Relaxed structures: P42/mnm GeO2(100) on P42/nmc ZrO2(100)

3 cells of GeO2(100) on 2 of ZrO2(100), with [01-1] along [001]; the film is strained by +3.0% and −4.3% in the plane and +0.9% along its normal. The learned potential PET-MAD placed the film on the substrate, for up to three pairs of terminations. DFT then relaxed up to 6 Å on each side of the interface, with the rest of the substrate held and the rest of the film rigid, and the same atoms of each slab alone.

The strained slab of P42/mnm GeO2(100) alone (24 Ge and 48 O atoms), relaxed in r2SCAN+rVV10:
72
Lattice="0 5.2012 0 -7.1917 0 0 0 0 30.72" pbc="T T F"
O -3.101 1.603 6.636
O -0.703 3.336 6.635
O -5.498 5.07 6.636
Ge -3.998 0.298 7.582
Ge -1.601 2.032 7.582
Ge -6.396 3.765 7.582
O -2.236 0.237 8.353
O -7.03 1.971 8.353
O -4.633 3.704 8.353
O -4.663 1.171 9.025
O -2.265 2.905 9.025
O -7.06 4.639 9.025
Ge -6.395 1.05 9.815
Ge -3.997 2.783 9.815
Ge -1.6 4.517 9.816
O -0.896 0.886 10.637
O -5.69 2.62 10.637
O -3.293 4.354 10.637
O -5.688 0.024 11.208
O -3.291 1.758 11.209
O -0.894 3.491 11.209
Ge -3.997 0.184 12.031
Ge -1.6 1.918 12.031
Ge -6.394 3.651 12.031
O -2.313 0.35 12.868
O -7.108 2.084 12.868
O -4.71 3.817 12.868
O -4.71 1.216 13.415
O -2.313 2.95 13.415
O -7.107 4.684 13.415
Ge -6.394 1.051 14.251
Ge -3.997 2.785 14.251
Ge -1.6 4.519 14.251
O -0.887 0.885 15.088
O -5.682 2.619 15.088
O -3.284 4.352 15.088
O -5.682 0.018 15.634
O -3.285 1.752 15.634
O -0.888 3.486 15.634
Ge -3.997 0.184 16.471
Ge -1.6 1.918 16.471
Ge -6.394 3.651 16.471
O -2.313 0.35 17.308
O -7.108 2.084 17.308
O -4.71 3.817 17.308
O -4.71 1.216 17.854
O -2.313 2.95 17.854
O -7.107 4.684 17.854
Ge -6.394 1.051 18.691
Ge -3.997 2.785 18.691
Ge -1.6 4.519 18.691
O -0.893 0.891 19.516
O -5.687 2.625 19.516
O -3.29 4.359 19.516
O -5.688 0.022 20.088
O -3.291 1.756 20.088
O -0.894 3.49 20.088
Ge -3.994 0.185 20.908
Ge -1.597 1.919 20.908
Ge -6.391 3.653 20.908
O -2.263 0.304 21.7
O -7.058 2.038 21.7
O -4.66 3.772 21.7
O -4.625 1.105 22.375
O -2.228 2.839 22.375
O -7.023 4.573 22.375
Ge -6.4 1.155 23.143
Ge -4.003 2.889 23.143
Ge -1.605 4.622 23.143
O -0.706 0.722 24.095
O -5.5 2.456 24.095
O -3.103 4.19 24.095
